Relaxed structures from a DFT study of the aqueous cleavage of the Ge-Ge bond of Ge(GeH3)(SiH3)(OH)-GeH3 (a cluster model of SiGe) by HF2⁻; 3 further explicit waters

They can include metastable forms and fragments. Learned potentials proposed many of the starting structures.

The reactants' complex (2 F, 3 Ge, 17 H, 4 O and 1 Si atoms, charge -1, singlet), relaxed in B3LYP-D4 in a continuum of water:
27
pbc="F F F"
O -0.739 0.834 0.5
Ge -1.585 -0.381 -0.607
Si -3.215 -1.348 0.858
Ge 0.101 -1.992 -1.354
Ge -2.536 0.877 -2.477
F 3.135 1.926 0.178
F 1.116 2.285 -0.851
O 2.351 2 2.819
O 0.956 -0.412 2.272
O 3.195 -0.723 0.599
H -0.089 1.375 -0.004
H -4.162 -0.309 1.341
H -3.975 -2.394 0.127
H -2.544 -1.968 2.03
H 1.327 -1.248 -1.925
H -0.484 -2.894 -2.46
H 0.572 -2.886 -0.188
H -3.511 1.957 -1.965
H -3.301 -0.077 -3.418
H -1.413 1.565 -3.279
H 2.075 2.124 -0.376
H 1.821 1.174 2.784
H 2.696 2.072 1.904
H 0.306 0.009 1.658
H 1.712 -0.651 1.689
H 3.229 0.24 0.385
H 2.961 -1.154 -0.237

The products' complex (2 F, 3 Ge, 17 H, 4 O and 1 Si atoms, charge -1, singlet), relaxed in B3LYP-D4 in a continuum of water:
27
pbc="F F F"
O 0.141 0.116 1.318
Ge -1.103 -1.063 0.796
Si -3.158 -0.43 1.877
Ge -0.945 -1.751 -1.551
Ge -0.841 2.727 -0.797
F -0.562 -2.574 1.7
F 2.472 -0.247 0.225
O 2.331 -0.059 -2.389
O 2.251 -2.78 1.029
O 2.938 2.315 0.704
H -1.35 3.9 -1.659
H -3.828 -1.658 2.371
H -2.851 0.479 3.008
H -4.028 0.257 0.892
H -0.873 -0.505 -2.446
H 0.308 -2.622 -1.733
H -2.207 -2.566 -1.886
H -2.025 1.815 -0.436
H -0.203 3.285 0.487
H 0.204 1.928 -1.589
H 2.058 2.715 0.63
H 1.02 -0.019 0.865
H 2.367 -0.138 -1.4
H 1.32 -2.826 1.307
H 2.364 -1.847 0.724
H 2.784 1.353 0.528
H 1.415 0.196 -2.575

An intermediate (2 F, 3 Ge, 17 H, 4 O and 1 Si atoms, charge -1, singlet), relaxed in B3LYP-D4 in a continuum of water:
27
pbc="F F F"
O 1.495 -0.97 -0.775
Ge -0.149 -1.213 -1.51
Si -0.484 0.417 -3.249
Ge -1.773 -2.032 0.132
Ge -1.427 1.863 0.082
F 0.189 -2.742 -2.472
F 2.657 1.921 1.925
O 1.518 -1.883 1.77
O 1.911 1.626 -0.318
O 0.592 0.41 2.948
H 1.332 0.998 2.684
H -0.328 -0.286 -4.552
H 0.53 1.491 -3.154
H -1.856 0.966 -3.16
H -3.172 -2.009 -0.507
H -1.377 -3.484 0.465
H -1.754 -1.177 1.406
H -2.791 1.121 -0.277
H -2.049 3.336 0.048
H -1.595 1.679 1.668
H 2.342 1.795 0.924
H 1.116 -1.104 2.232
H 1.535 -1.363 0.14
H 1.898 0.647 -0.516
H 0.933 1.828 -0.306
H -0.18 0.775 2.475
H 0.888 -2.608 1.898

An intermediate (2 F, 3 Ge, 17 H, 4 O and 1 Si atoms, charge -1, singlet), relaxed in B3LYP-D4 in a continuum of water:
27
pbc="F F F"
O 0.31 0.796 3.633
Ge -0.321 0.901 1.912
Si -2.366 -0.293 1.578
Ge 1.373 1.628 0.314
Ge -1.819 1.155 -2.197
F -1.078 2.614 2.256
F 0.549 -1.06 1.759
O 1.051 -2.282 -0.278
O -0.748 -2.011 -2.081
O 3.29 -1.383 -1.272
H 0.081 1.622 4.087
H -2.276 -1.162 0.382
H -2.586 -1.153 2.774
H -3.529 0.62 1.439
H 2.77 1.332 0.903
H 1.237 0.866 -1.016
H 1.263 3.142 0.04
H -1.084 2.417 -2.854
H -1.775 1.747 -0.711
H -3.298 1.69 -2.505
H 0.813 -1.737 0.587
H 0.328 -2.14 -0.997
H 1.926 -1.931 -0.646
H -0.389 -2.245 -2.952
H -1.071 -1.064 -2.183
H 3.282 -0.413 -1.213
H 4.068 -1.657 -0.759
